Relaxed point defects in NaSiSe2 (P2/c)

Each is one defect in a periodic cell, named by the atoms that it adds and removes. Nearby atoms may have rearranged, and its site needn't be the most stable one. Unless it was free, the lattice is the bulk crystal's, which may come from another functional.

One Si vacancy (Na12Se24Si11, charge +2), relaxed in r2SCAN:
47
Lattice="-1.8562 -8.02 6.2563 8.1627 -8.02 0.0626 6.3065 8.02 6.3189" pbc="T T T"
Si 6.675 -6.984 0.929
Na 3.707 -5.069 1.747
Se 2.115 0.476 2.427
Se 0.999 -5.057 2.949
Se 5.904 -6.899 3.094
Se 5.34 1.031 3.182
Se 5.253 -2.807 3.27
Se 1.132 -1.395 3.425
Si 5.787 -8.903 4.38
Si 5.685 -0.953 4.401
Na 6.653 -12.75 4.52
Na 2.786 -3.394 4.751
Na 10.843 -3.121 4.849
Na 6.807 -4.779 4.917
Na 6.832 3.148 4.857
Si 7.891 -0.931 5.17
Si 7.912 -9.04 5.33
Se 4.249 -8.754 6.115
Se 4.276 -0.975 6.249
Se 12.253 -0.859 6.221
Se 4.31 -13.051 6.345
Se 8.244 -11.014 6.299
Se 8.379 -2.809 6.255
Se 4.181 2.836 6.337
Se 8.281 5.37 6.346
Se 8.451 -7.1 6.449
Se 8.295 0.978 6.445
Se 4.398 -5.073 6.473
Se -0.932 -7.033 6.655
Si 4.651 0.979 7.449
Si 4.81 -6.982 7.518
Na 5.693 4.952 7.735
Na 5.679 -10.8 7.762
Na 1.928 -4.639 7.799
Na 9.921 -4.724 7.967
Na 5.91 -2.993 7.97
Si 7.017 -7.012 8.299
Si 6.841 1.046 8.261
Se 11.417 -7.043 9.377
Se 7.433 -5.139 9.396
Se 7.405 -8.944 9.544
Se 11.451 -2.621 9.513
Se 3.307 -2.894 9.55
Se 7.312 -0.739 9.703
Si 3.607 -0.952 10.537
Na 8.902 -3.051 11.031
Si 5.762 -0.953 11.398

One Si vacancy (Na12Se24Si11, charge -2), loosely relaxed in r2SCAN:
47
Lattice="-1.8562 -8.02 6.2563 8.1627 -8.02 0.0626 6.3065 8.02 6.3189" pbc="T T T"
Na 3.859 -5.437 1.729
Si 7.893 -6.644 1.902
Se 1.097 -5.144 2.918
Se 0.798 -0.703 3.026
Se 5.707 -7.076 3.138
Se 9.096 -5.121 3.081
Se 5.226 -2.817 3.229
Se 5.277 0.994 3.161
Na 2.55 -2.859 4.292
Si 5.71 -8.948 4.449
Si 5.677 -0.968 4.357
Na 6.783 -12.968 4.706
Na 10.937 -3.157 4.747
Na 6.76 -4.877 4.808
Na 6.743 3.179 4.752
Si 7.919 -8.992 5.099
Si 7.885 -0.967 5.108
Se 8.486 -10.856 6.158
Se 8.337 -2.819 6.224
Se 12.338 -1.104 6.188
Se 4.304 -0.985 6.224
Se 8.354 5.185 6.198
Se 4.306 -8.93 6.309
Se 8.241 0.977 6.34
Se -0.317 -7.089 6.378
Se 8.362 -7.054 6.397
Se 4.248 -5.168 6.411
Se 4.25 2.836 6.422
Se 4.693 -13.387 6.706
Si 4.772 -7.003 7.516
Si 4.663 0.948 7.509
Na 1.574 -5.086 7.74
Na 5.944 -11.044 7.831
Na 5.749 5.074 7.811
Na 5.874 -3.062 7.899
Na 9.966 -4.745 7.958
Si 6.879 0.962 8.249
Si 6.992 -7.021 8.252
Se 3.363 -2.954 9.315
Se 11.454 -7.158 9.41
Se 7.44 -5.147 9.361
Se 7.412 -8.95 9.495
Se 7.346 -0.883 9.569
Se 11.45 -2.828 9.733
Si 3.636 -1.161 10.625
Na 9.139 -3.409 11.378
Si 5.839 -0.975 11.393

One Si vacancy (Na12Se24Si11, charge -4), relaxed in r2SCAN:
47
Lattice="-1.8562 -8.02 6.2563 8.1627 -8.02 0.0626 6.3065 8.02 6.3189" pbc="T T T"
Si 7.691 -6.704 1.648
Na 3.815 -5.351 1.754
Se 1.079 -5.056 2.822
Se 9.074 -5.183 3.014
Se 5.27 0.986 3.176
Se 5.413 -7.056 3.348
Se 1.151 -1.065 3.346
Se 5.149 -2.858 3.382
Si 5.63 -0.967 4.397
Si 5.725 -8.93 4.477
Na 10.851 -3.257 4.519
Na 2.495 -3.173 4.731
Na 6.712 3.239 4.721
Na 6.648 -12.882 4.794
Na 6.84 -4.993 4.761
Si 7.965 -9.146 5.142
Si 7.85 -0.946 5.115
Se -0.123 -7.02 6.054
Se 12.306 -1.119 6.059
Se 8.357 5.243 6.073
Se 8.338 -2.814 6.191
Se 4.265 -0.893 6.25
Se 8.207 1.028 6.286
Se 4.35 -9.018 6.417
Se 8.36 -7.102 6.416
Se 4.248 2.941 6.426
Se 8.284 -10.923 6.452
Se 4.216 -5.186 6.466
Se 4.403 -13.162 6.622
Si 4.759 -7.044 7.522
Si 4.653 1.042 7.504
Na 1.478 -5.333 7.726
Na 5.866 -3.061 7.803
Na 5.818 5.326 7.834
Na 5.813 -11.127 7.969
Na 9.954 -4.709 7.958
Si 6.981 -7.003 8.234
Si 6.874 1.022 8.21
Se 3.384 -2.933 9.238
Se 7.41 -5.117 9.335
Se 11.431 -7.106 9.382
Se 7.341 -0.919 9.357
Se 7.355 -8.925 9.507
Se 11.474 -2.78 9.67
Si 3.675 -1.141 10.555
Na 9.168 -3.369 11.349
Si 5.909 -0.895 11.25

One Si vacancy (Na12Se24Si11, charge +1, atomic moments summing to 0.6 μB), relaxed in r2SCAN:
47
Lattice="-1.8562 -8.02 6.2563 8.1627 -8.02 0.0626 6.3065 8.02 6.3189" pbc="T T T"
Si 6.875 -6.997 0.778
Na 3.73 -5.204 1.719
Se 0.992 -5.052 2.913
Se 5.98 -6.952 2.967
Se 5.272 0.884 3.105
Se 5.273 -2.906 3.256
Se 1.474 -0.529 3.564
Se 9.959 -6.287 3.813
Si 5.971 -8.899 4.297
Si 5.685 -1.034 4.366
Na 6.716 -12.833 4.611
Na 10.809 -3.16 4.745
Na 6.713 3.127 4.721
Na 2.765 -3.304 4.761
Na 6.769 -4.893 4.91
Si 7.868 -0.992 5.178
Si 8.074 -8.958 5.339
Se 4.447 -8.818 6.076
Se 8.359 -2.878 6.246
Se 4.312 -1.041 6.246
Se 12.241 -0.84 6.15
Se 8.223 5.301 6.233
Se 8.425 -10.928 6.285
Se 4.12 2.777 6.259
Se 4.324 -13.039 6.355
Se 8.226 0.956 6.404
Se -0.854 -7.07 6.459
Se 4.3 -5.135 6.509
Se 8.341 -7.007 6.561
Si 4.614 0.942 7.424
Si 4.824 -7.029 7.525
Na 1.58 -5.445 7.606
Na 5.696 4.936 7.647
Na 5.796 -10.885 7.743
Na 9.921 -4.705 8.019
Na 5.868 -3.062 7.984
Si 6.803 1.044 8.242
Si 6.975 -7.012 8.406
Se 11.367 -7.095 9.313
Se 3.184 -2.925 9.393
Se 7.41 -5.133 9.489
Se 11.609 -2.679 9.525
Se 7.4 -8.976 9.577
Se 7.243 -0.774 9.631
Si 3.568 -1.04 10.458
Na 8.972 -2.956 11.086
Si 5.697 -0.936 11.369

One Si vacancy (Na12Se24Si11, charge -1, atomic moments summing to 0.6 μB), relaxed in r2SCAN:
47
Lattice="-1.8562 -8.02 6.2563 8.1627 -8.02 0.0626 6.3065 8.02 6.3189" pbc="T T T"
Se 6.603 -5.88 0.362
Na 3.893 -5.54 1.716
Si 8.012 -6.839 2.003
Se 1.13 -5.109 2.856
Se 9.007 -5.094 3.021
Se 0.829 -0.767 3.071
Se 5.726 -7.138 3.224
Se 5.205 -2.853 3.244
Se 5.268 0.983 3.165
Si 5.664 -0.986 4.348
Si 5.717 -8.992 4.515
Na 2.641 -3.142 4.513
Na 6.92 -13.036 4.736
Na 10.861 -3.085 4.733
Na 6.742 3.173 4.728
Na 6.748 -4.896 4.85
Si 7.874 -0.971 5.095
Si 7.926 -9.023 5.167
Se 8.488 -10.889 6.221
Se 8.341 -2.808 6.234
Se 4.279 -0.948 6.21
Se 12.33 -0.802 6.155
Se 8.27 5.19 6.164
Se 4.282 -8.942 6.341
Se 8.255 0.983 6.299
Se 8.388 -7.069 6.405
Se 4.236 2.892 6.354
Se -0.155 -7.132 6.453
Se 4.227 -5.14 6.456
Si 4.68 1.008 7.439
Si 4.757 -6.999 7.526
Na 5.874 -11.037 7.786
Na 1.587 -5.101 7.81
Na 5.708 5.093 7.811
Na 5.832 -3.034 7.902
Na 9.978 -4.698 7.952
Si 6.989 -7.012 8.238
Si 6.891 1.006 8.193
Se 7.433 -5.139 9.342
Se 11.492 -7.055 9.361
Se 3.313 -2.865 9.418
Se 7.382 -8.959 9.47
Se 7.303 -0.864 9.509
Se 11.496 -2.913 9.843
Si 3.685 -0.999 10.579
Na 8.889 -2.971 11.03
Si 5.872 -0.924 11.398

One Si vacancy (Na12Se24Si11, charge -3, atomic moments summing to 0.6 μB), loosely relaxed in r2SCAN:
47
Lattice="-1.8562 -8.02 6.2563 8.1627 -8.02 0.0626 6.3065 8.02 6.3189" pbc="T T T"
Si 7.702 -6.564 1.661
Na 3.816 -5.406 1.755
Se 1.079 -5.095 2.87
Se 9.016 -5.191 2.991
Se 5.602 -7.09 3.206
Se 5.259 0.99 3.155
Se 5.158 -2.849 3.321
Se 1.092 -1 3.273
Si 5.777 -8.962 4.447
Si 5.632 -0.969 4.37
Na 10.882 -3.171 4.638
Na 2.511 -3.097 4.641
Na 6.733 -12.899 4.748
Na 6.713 3.212 4.733
Na 6.786 -4.961 4.799
Si 7.995 -9.137 5.136
Si 7.844 -0.952 5.113
Se 12.328 -1.079 6.139
Se 8.345 5.219 6.11
Se -0.29 -7.069 6.223
Se 8.324 -2.819 6.199
Se 4.272 -0.922 6.236
Se 4.334 -8.958 6.32
Se 8.209 1.008 6.311
Se 8.328 -10.928 6.419
Se 8.363 -7.108 6.412
Se 4.235 -5.185 6.426
Se 4.239 2.911 6.418
Se 4.478 -13.211 6.603
Si 4.766 -7.032 7.513
Si 4.642 1.015 7.499
Na 1.5 -5.279 7.698
Na 5.851 -3.056 7.844
Na 5.815 5.22 7.841
Na 5.815 -11.046 7.921
Na 9.946 -4.723 7.951
Si 6.987 -7.01 8.238
Si 6.859 1.003 8.224
Se 7.41 -5.127 9.346
Se 3.344 -2.939 9.272
Se 11.43 -7.121 9.39
Se 7.329 -0.893 9.45
Se 7.362 -8.935 9.51
Se 11.474 -2.814 9.686
Si 3.632 -1.143 10.58
Na 9.139 -3.335 11.328
Si 5.849 -0.936 11.3

One Se vacancy (Na12Se23Si12, charge +2), relaxed in r2SCAN:
47
Lattice="-1.8562 -8.02 6.2563 8.1627 -8.02 0.0626 6.3065 8.02 6.3189" pbc="T T T"
Si 6.508 -6.769 1.49
Si 8.526 -7.824 1.559
Na 3.552 -4.688 1.573
Se 1.129 -5.298 3.103
Se 5.162 0.949 3.133
Se 5.088 -6.978 3.235
Se 5.198 -2.851 3.307
Se 1.163 -0.971 3.257
Si 5.61 -8.985 4.371
Si 5.624 -0.965 4.39
Na 6.723 -12.94 4.695
Na 2.694 -3.332 4.738
Na 6.777 3.047 4.723
Na 6.604 -4.887 4.91
Si 7.819 -9.021 5.148
Si 7.858 -0.962 5.088
Na 11.026 -2.746 5.172
Se 8.347 -2.881 6.107
Se 8.273 -10.919 6.209
Se 4.213 -8.949 6.22
Se 8.355 5.168 6.167
Se 0.074 -7.113 6.279
Se 8.287 -7.076 6.32
Se 4.268 -0.978 6.275
Se 8.341 0.952 6.338
Se 4.279 2.822 6.405
Se 4.332 -13.037 6.517
Se 4.213 -5.155 6.491
Se 13.007 -0.871 6.568
Si 4.687 -7.056 7.526
Si 4.744 0.95 7.495
Na 5.754 -10.834 7.868
Na 9.897 -4.829 7.857
Na 1.795 -4.698 7.9
Na 5.85 -3.094 7.872
Na 5.936 4.69 7.962
Si 6.928 -7.052 8.226
Si 6.983 0.919 8.216
Se 7.392 -5.177 9.294
Se 7.529 -1.027 9.397
Se 7.408 -8.96 9.489
Se 11.526 -7.064 9.451
Se 11.511 -2.792 9.52
Se 3.313 -2.839 9.626
Si 3.949 -0.946 10.538
Na 8.999 -3.276 10.961
Si 6.168 -1.022 11.24

One Se vacancy (Na12Se23Si12, charge -2), loosely relaxed in r2SCAN:
47
Lattice="-1.8562 -8.02 6.2563 8.1627 -8.02 0.0626 6.3065 8.02 6.3189" pbc="T T T"
Si 6.586 -7.026 1.272
Na 3.652 -4.83 1.602
Si 8.819 -7.15 1.949
Se 1.064 -5.157 2.95
Se 0.961 -1.11 2.942
Se 5.223 -7.098 3.123
Se 9.269 -5.279 3.086
Se 5.258 0.895 3.134
Se 5.219 -2.904 3.347
Si 5.662 -0.998 4.401
Si 5.888 -9.007 4.474
Na 10.739 -3.156 4.721
Na 2.644 -3.144 4.698
Na 6.801 -12.831 4.787
Na 6.768 -5.058 4.769
Na 6.725 3.028 4.754
Si 7.871 -1.045 5.138
Si 8.128 -8.574 5.224
Se 8.363 -10.734 6.173
Se 0.122 -7.037 6.222
Se 8.311 5.176 6.166
Se 4.364 -8.958 6.27
Se 8.278 -2.929 6.261
Se 4.28 -0.99 6.292
Se 12.382 -0.921 6.308
Se 4.296 -13.166 6.425
Se 8.292 0.905 6.386
Se 4.165 2.808 6.413
Se 4.3 -5.202 6.498
Si 4.687 0.953 7.505
Si 4.94 -7.077 7.577
Na 1.69 -4.691 7.742
Na 5.714 4.916 7.815
Na 5.93 -11.063 7.865
Na 5.83 -3.167 7.929
Na 9.78 -4.906 7.989
Si 7.265 -7.016 8.129
Si 6.909 0.96 8.231
Se 11.514 -7.063 9.47
Se 7.325 -5.133 9.492
Se 7.335 -0.962 9.472
Se 7.387 -8.993 9.572
Se 3.312 -2.86 9.584
Se 11.542 -2.832 9.655
Si 3.754 -0.975 10.66
Na 9.012 -3.207 11.005
Si 5.984 -0.965 11.361

One Se vacancy (Na12Se23Si12, charge -1, atomic moments summing to 0.5 μB), loosely relaxed in r2SCAN:
47
Lattice="-1.8562 -8.02 6.2563 8.1627 -8.02 0.0626 6.3065 8.02 6.3189" pbc="T T T"
Si 6.592 -7.075 1.279
Na 3.663 -4.758 1.689
Si 8.797 -7.134 2.043
Se 1.131 -5.177 3.047
Se 5.204 -7.087 3.138
Se 9.201 -5.193 3.074
Se 5.22 0.962 3.164
Se 0.868 -0.945 3.266
Se 5.17 -2.841 3.393
Si 5.649 -0.942 4.428
Si 5.688 -8.935 4.568
Na 6.924 3.013 4.596
Na 10.815 -3.175 4.68
Na 2.548 -2.968 4.704
Na 6.739 -4.952 4.781
Na 6.85 -12.87 4.882
Si 7.877 -0.971 5.126
Si 7.78 -8.561 5.656
Se 8.387 5.103 6.115
Se 4.002 -8.974 6.187
Se 8.326 -2.845 6.236
Se 0.169 -7.097 6.34
Se 12.464 -0.984 6.315
Se 4.298 -0.935 6.32
Se 4.244 -13.231 6.422
Se 8.312 -10.673 6.368
Se 4.202 -5.217 6.437
Se 8.372 0.956 6.367
Se 4.381 2.856 6.4
Si 4.655 -7.147 7.469
Si 4.783 0.991 7.534
Na 5.735 -11.107 7.84
Si 6.964 -7.422 7.849
Na 1.684 -4.715 7.816
Na 5.835 -3.156 7.819
Na 10.113 -4.679 7.853
Na 5.887 4.963 7.905
Si 7.001 0.977 8.255
Se 7.548 -5.442 8.798
Se 7.3 -9.113 9.47
Se 11.593 -7.039 9.488
Se 7.412 -0.97 9.479
Se 3.404 -2.851 9.558
Se 11.639 -2.817 9.749
Si 3.844 -0.976 10.658
Na 8.998 -3.437 10.896
Si 6.068 -0.98 11.382

One interstitial Si atom (Na12Se24Si13, charge +2), relaxed in r2SCAN:
49
Lattice="-1.8562 -8.02 6.2563 8.1627 -8.02 0.0626 6.3065 8.02 6.3189" pbc="T T T"
Si 6.534 -7.107 1.266
Na 3.589 -4.819 1.536
Si 8.765 -7.121 1.951
Se 1.09 -5.16 3.034
Se 9.234 -5.213 2.975
Se 5.193 -7.112 3.163
Se 1.17 -0.956 3.192
Se 5.261 0.978 3.159
Se 5.212 -2.82 3.253
Si 5.723 -8.977 4.445
Si 5.685 -0.97 4.35
Na 6.721 -4.909 4.679
Na 2.793 -3.406 4.655
Na 10.727 -3.432 4.761
Na 6.77 2.974 4.767
Na 6.813 -13.018 4.852
Si 7.969 -8.83 5.103
Si 7.887 -0.961 5.169
Se 8.2 5.109 6.114
Se 0.08 -7.146 6.241
Se 8.312 -2.873 6.178
Se 4.374 -8.987 6.323
Se 8.341 -6.9 6.345
Se 4.362 -0.953 6.307
Se 12.345 -0.986 6.297
Se 4.268 -13.243 6.438
Se 8.665 -10.622 6.403
Se 8.34 0.962 6.393
Se 4.262 2.884 6.409
Se 4.288 -5.16 6.462
Si 4.767 -7.037 7.524
Si 4.76 1.031 7.499
Na 1.736 -5.279 7.784
Na 5.804 -11.144 7.898
Si 9.899 -9.088 7.92
Na 5.893 -3.126 7.858
Na 5.837 4.937 7.886
Na 9.962 -4.552 8.003
Si 6.972 -6.977 8.264
Si 6.96 0.981 8.268
Se 3.012 -2.627 9.317
Se 7.431 -5.145 9.392
Se 7.364 -8.968 9.461
Se 11.527 -6.937 9.466
Se 7.335 -0.985 9.46
Se 11.67 -2.897 9.779
Si 3.697 -0.857 10.645
Na 9.015 -3.125 11.121
Si 5.942 -1.031 11.302

One interstitial Si atom (Na12Se24Si13, charge +4), loosely relaxed in r2SCAN:
49
Lattice="-1.8562 -8.02 6.2563 8.1627 -8.02 0.0626 6.3065 8.02 6.3189" pbc="T T T"
Si 6.519 -7.118 1.243
Na 3.517 -4.939 1.326
Si 8.757 -7.146 1.908
Se 1.018 -5.115 2.941
Se 9.193 -5.283 3.019
Se 5.075 -2.796 3.03
Se 1.305 -0.968 3.105
Se 5.386 1.014 3.124
Se 5.186 -7.09 3.152
Si 5.592 -1.02 4.175
Si 5.84 -8.889 4.442
Na 6.617 -4.836 4.526
Na 2.872 -3.757 4.562
Na 10.557 -3.407 4.71
Na 6.758 -13.062 4.763
Na 6.82 2.919 4.827
Si 8.141 -8.859 5.008
Si 7.725 -1.061 5.198
Se 8.1 5.16 6.053
Se 0.028 -7.102 6.166
Se 8.14 -2.988 6.17
Se 12.233 -0.974 6.263
Se 4.281 -0.916 6.347
Se 4.182 2.938 6.33
Se 4.286 -13.285 6.353
Se 8.922 -10.583 6.365
Se 4.569 -8.937 6.352
Se 8.223 0.857 6.386
Se 4.416 -5.102 6.529
Se 8.832 -7.226 6.667
Si 10.287 -8.997 7.498
Si 4.946 -6.992 7.518
Si 4.71 1.144 7.464
Na 1.747 -5.389 7.779
Na 5.794 4.994 7.827
Na 5.838 -11.215 7.861
Na 5.947 -3.211 8.026
Na 9.971 -4.164 8.054
Si 6.893 0.99 8.27
Si 7.099 -7.019 8.475
Se 11.199 -7.061 9.206
Se 2.757 -2.446 9.175
Se 7.255 -0.963 9.438
Se 7.609 -5.194 9.549
Se 7.244 -9.053 9.577
Se 11.776 -2.834 9.843
Si 3.569 -0.817 10.626
Na 9.048 -2.835 11.268
Si 5.847 -0.98 11.252

One interstitial Si atom (Na12Se24Si13, charge -2), loosely relaxed in r2SCAN:
49
Lattice="-1.8562 -8.02 6.2563 8.1627 -8.02 0.0626 6.3065 8.02 6.3189" pbc="T T T"
Si 6.506 -6.997 1.265
Na 3.392 -4.999 1.626
Si 8.752 -7.015 1.93
Se 0.85 -5.206 2.952
Se 9.256 -5.118 2.95
Se 5.222 -2.857 3.106
Se 0.879 -0.947 3.078
Se 5.137 0.941 3.122
Se 5.17 -6.986 3.164
Si 5.785 -1.017 4.211
Si 5.58 -8.944 4.395
Na 6.791 -4.814 4.688
Na 10.81 -3.347 4.74
Na 6.71 -12.872 4.818
Na 2.701 -2.489 4.805
Na 6.621 3.122 4.764
Si 7.948 -0.938 5.018
Si 7.781 -8.828 5.141
Se 8.196 -10.866 6.037
Se 8.377 -2.811 6.142
Se 4.79 -1.186 6.227
Se 4.223 -8.889 6.271
Se 0.129 -7.057 6.289
Si 8.403 -6.898 6.309
Se 8.217 5.192 6.251
Se 12.33 -0.944 6.426
Se 8.019 0.981 6.366
Se 4.115 2.906 6.416
Se 4.14 -13.133 6.488
Se 4.319 -5.126 6.461
Se 10.159 -8.175 7.104
Si 4.172 0.899 7.434
Si 4.76 -7.003 7.578
Na 1.715 -4.592 7.654
Na 5.887 -10.991 7.834
Na 5.675 4.912 7.912
Na 9.78 -4.726 7.985
Na 5.949 -3.158 7.955
Si 7.031 -7.011 8.21
Si 6.495 0.979 8.173
Se 7.603 -8.86 9.544
Se 7.302 -5.162 9.487
Se 7.192 -0.902 9.476
Se 11.344 -2.793 9.647
Se 3.292 -2.71 9.555
Se 11.568 -6.84 9.818
Si 3.677 -0.858 10.739
Na 8.855 -3.163 11.099
Si 5.905 -0.964 11.393

One interstitial Si atom (Na12Se24Si13, charge -4), relaxed in r2SCAN:
49
Lattice="-1.8562 -8.02 6.2563 8.1627 -8.02 0.0626 6.3065 8.02 6.3189" pbc="T T T"
Si 6.745 -7.127 1.271
Na 3.714 -4.821 1.593
Si 8.927 -7.26 2.04
Se 5.233 -7.177 3.026
Se 1.215 -5.236 2.96
Se 9.348 -5.375 3.168
Se 5.117 -2.86 3.239
Se 0.874 -1.072 3.163
Se 5.197 1.167 3.244
Si 6.297 -0.943 3.317
Si 5.466 -9.13 4.331
Na 6.879 -12.979 4.689
Na 6.503 -4.998 4.759
Na 6.905 2.983 4.838
Na 10.824 -3.481 4.936
Na 2.69 -2.393 4.853
Si 8.11 -1.167 4.886
Se 3.661 -9.049 5.738
Se 3.699 -4.955 6.039
Si 7.076 -8.954 6.054
Se 8.236 -10.86 6.221
Se 8.105 -3.018 6.18
Se 8.412 5.149 6.199
Se 0.185 -7.083 6.255
Se 4.572 -0.96 6.307
Se 12.533 -1.001 6.34
Se 8.331 0.777 6.329
Se 8.115 -6.905 6.393
Se 4.47 -13.223 6.504
Se 4.297 2.832 6.568
Si 5.279 -8.447 7.468
Si 4.745 0.847 7.517
Si 4.683 -6.205 7.609
Na 9.892 -4.824 7.888
Na 1.615 -4.575 7.879
Na 5.774 -3.141 7.874
Na 5.996 4.905 7.859
Na 6.071 -11.321 8.16
Si 6.961 0.918 8.203
Si 6.795 -6.623 8.393
Se 11.684 -2.971 9.428
Se 7.409 -1.018 9.439
Se 11.598 -7.107 9.538
Se 7.687 -4.947 9.595
Se 3.435 -2.975 9.677
Se 8.034 -9.257 9.816
Si 3.871 -1.029 10.661
Na 9.302 -3.486 11.129
Si 6.101 -1.007 11.355

One interstitial Si atom (Na12Se24Si13, charge +3, atomic moments summing to 0.6 μB), loosely relaxed in r2SCAN:
49
Lattice="-1.8562 -8.02 6.2563 8.1627 -8.02 0.0626 6.3065 8.02 6.3189" pbc="T T T"
Si 6.473 -7.142 1.24
Na 3.578 -4.84 1.531
Si 8.71 -7.142 1.896
Se 9.189 -5.201 2.847
Se 1.084 -5.2 3.082
Se 5.164 -7.073 3.159
Se 5.274 -2.779 3.167
Se 1.198 -0.91 3.194
Se 5.381 1.037 3.183
Se 5.429 -10.86 3.584
Si 5.781 -0.962 4.297
Si 5.769 -8.874 4.477
Na 6.738 -4.874 4.608
Na 2.844 -3.297 4.623
Na 6.732 -13.119 4.774
Na 10.71 -3.808 4.759
Na 6.846 2.931 4.876
Si 8.029 -8.744 5.115
Si 7.957 -0.994 5.223
Se -0.007 -7.175 6.169
Se 8.376 -2.928 6.152
Se 4.439 -0.975 6.205
Se 8.163 5.113 6.171
Se 4.205 -13.327 6.336
Se 12.255 -1.044 6.308
Se 8.714 -10.522 6.442
Se 4.437 -8.891 6.354
Se 4.318 -5.084 6.43
Se 8.568 -6.907 6.462
Se 8.353 0.903 6.477
Se 4.292 2.895 6.488
Si 4.826 -6.933 7.511
Si 4.747 0.965 7.451
Na 5.783 -11.196 7.721
Na 1.742 -5.433 7.685
Na 5.93 -3.121 7.823
Na 5.839 4.946 7.958
Na 10.027 -4.315 8.121
Si 9.573 -9.103 8.199
Si 7.03 -6.838 8.247
Si 6.925 0.945 8.329
Se 11.326 -7.124 9.309
Se 2.823 -2.634 9.279
Se 7.378 -8.923 9.361
Se 7.503 -5.087 9.462
Se 7.293 -1.049 9.466
Si 3.602 -0.935 10.663
Na 9.029 -2.913 11.252
Si 5.875 -1.084 11.283

One interstitial Si atom (Na12Se24Si13, charge +1, atomic moments summing to 0.4 μB), relaxed in r2SCAN:
49
Lattice="-1.8562 -8.02 6.2563 8.1627 -8.02 0.0626 6.3065 8.02 6.3189" pbc="T T T"
Si 6.544 -7.089 1.277
Na 3.559 -4.833 1.56
Si 8.777 -7.117 1.947
Se 1.014 -5.2 3.026
Se 9.271 -5.222 2.98
Se 5.27 0.969 3.145
Se 5.228 -7.097 3.192
Se 1.172 -0.964 3.164
Se 5.226 -2.82 3.267
Si 5.681 -0.964 4.409
Si 5.748 -8.982 4.454
Na 6.758 -4.899 4.69
Na 2.794 -3.446 4.655
Na 10.735 -3.471 4.778
Na 6.769 2.983 4.762
Na 6.767 -12.995 4.851
Si 7.998 -8.874 5.104
Si 7.894 -0.937 5.093
Se 8.204 5.126 6.135
Se 0.066 -7.131 6.219
Se 8.304 -2.849 6.158
Se 4.054 -0.882 6.206
Se 8.628 -10.696 6.338
Se 12.339 -0.967 6.326
Se 4.438 -9.015 6.357
Se 8.399 -6.941 6.35
Se 4.349 -5.222 6.444
Se 8.316 0.961 6.408
Se 4.257 2.911 6.446
Se 4.275 -13.202 6.492
Si 4.661 0.981 7.461
Si 4.832 -7.067 7.579
Na 1.783 -5.259 7.779
Na 5.799 -3.056 7.762
Si 9.923 -9.082 7.905
Na 5.832 4.942 7.892
Na 5.909 -11.065 7.991
Na 9.924 -4.526 7.971
Si 6.886 0.954 8.216
Si 7.06 -7.009 8.305
Se 7.399 -5.077 9.329
Se 3.051 -2.691 9.386
Se 7.273 -1.006 9.43
Se 11.462 -6.973 9.458
Se 7.696 -8.865 9.556
Se 11.644 -2.877 9.753
Si 3.669 -0.89 10.649
Na 9.005 -3.141 11.114
Si 5.917 -1.03 11.299

One interstitial Si atom (Na12Se24Si13, charge -3, atomic moments summing to 0.5 μB), loosely relaxed in r2SCAN:
49
Lattice="-1.8562 -8.02 6.2563 8.1627 -8.02 0.0626 6.3065 8.02 6.3189" pbc="T T T"
Si 6.516 -6.998 1.29
Na 3.422 -4.983 1.622
Si 8.768 -7.019 1.936
Se 0.972 -5.203 3.019
Se 9.28 -5.117 2.954
Se 5.27 -2.884 3.003
Se 0.897 -0.949 3.083
Se 5.106 0.906 3.074
Se 5.159 -7.018 3.17
Si 5.797 -1.051 4.148
Si 5.569 -8.99 4.379
Na 6.748 -4.795 4.648
Na 6.757 -12.873 4.815
Na 10.869 -3.405 4.816
Na 2.738 -2.511 4.788
Na 6.575 3.077 4.783
Si 7.959 -0.913 4.964
Si 7.761 -8.824 5.127
Se 8.221 -10.852 6.032
Se 8.381 -2.805 6.084
Se 4.784 -1.114 6.134
Se 4.196 -8.905 6.243
Si 8.265 -6.865 6.247
Se 0.154 -7.076 6.303
Se 8.08 0.982 6.346
Se 8.185 5.173 6.253
Se 4.282 -5.112 6.428
Se 12.382 -0.965 6.471
Se 4.157 2.857 6.539
Se 4.153 -13.107 6.562
Se 10.086 -8.052 7.099
Si 4.719 -7.002 7.539
Si 4.148 0.825 7.601
Na 1.73 -4.556 7.668
Na 5.95 -10.945 7.837
Na 5.91 -3.091 7.895
Na 9.757 -4.807 7.953
Na 5.712 4.871 7.965
Si 6.977 -6.99 8.187
Si 6.541 0.997 8.203
Se 7.24 -5.12 9.443
Se 7.647 -8.823 9.505
Se 7.237 -0.929 9.514
Se 11.32 -2.844 9.637
Se 3.28 -2.686 9.557
Se 11.454 -6.772 9.976
Si 3.667 -0.825 10.743
Na 8.829 -3.197 11.082
Si 5.904 -0.976 11.386

One interstitial Si atom (Na12Se24Si13, charge -5, atomic moments summing to 0.5 μB), loosely relaxed in r2SCAN:
49
Lattice="-1.8562 -8.02 6.2563 8.1627 -8.02 0.0626 6.3065 8.02 6.3189" pbc="T T T"
Si 6.762 -7.147 1.268
Na 3.714 -4.957 1.544
Si 8.943 -7.249 2.039
Se 1.2 -5.261 2.909
Se 5.264 -7.185 3.04
Se 9.323 -5.35 3.143
Se 5.183 -3.1 3.165
Se 0.89 -1.061 3.16
Se 5.106 1.621 3.16
Si 6.19 -1.058 3.411
Si 5.449 -9.123 4.393
Na 6.911 -12.957 4.712
Na 2.748 -2.461 4.727
Na 6.546 -5.042 4.769
Si 8.124 -1.31 4.819
Na 6.949 3.011 4.834
Na 10.869 -3.55 4.898
Se 3.637 -9.014 5.773
Se 3.753 -4.927 5.938
Se 8.22 -10.833 6.236
Si 7.009 -8.942 6.164
Se 8.17 -3.092 6.216
Se 8.403 5.177 6.226
Se 0.217 -7.065 6.262
Se 4.494 -0.984 6.329
Se 12.54 -1.014 6.348
Se 8.336 0.726 6.281
Se 4.474 -13.285 6.432
Se 8.107 -6.919 6.432
Se 4.304 2.832 6.582
Si 4.736 0.831 7.505
Si 5.216 -8.409 7.603
Si 4.609 -6.14 7.608
Na 9.909 -4.869 7.924
Na 1.67 -4.519 7.861
Na 5.789 -3.154 7.859
Na 5.97 4.922 7.864
Si 6.968 0.89 8.136
Na 6.017 -11.323 8.154
Si 6.72 -6.544 8.37
Se 7.389 -1.011 9.437
Se 11.678 -2.964 9.478
Se 11.633 -7.035 9.557
Se 7.698 -4.931 9.614
Se 3.475 -2.922 9.695
Se 8.103 -9.275 9.849
Si 3.876 -0.976 10.664
Na 9.279 -3.45 11.175
Si 6.098 -0.982 11.367
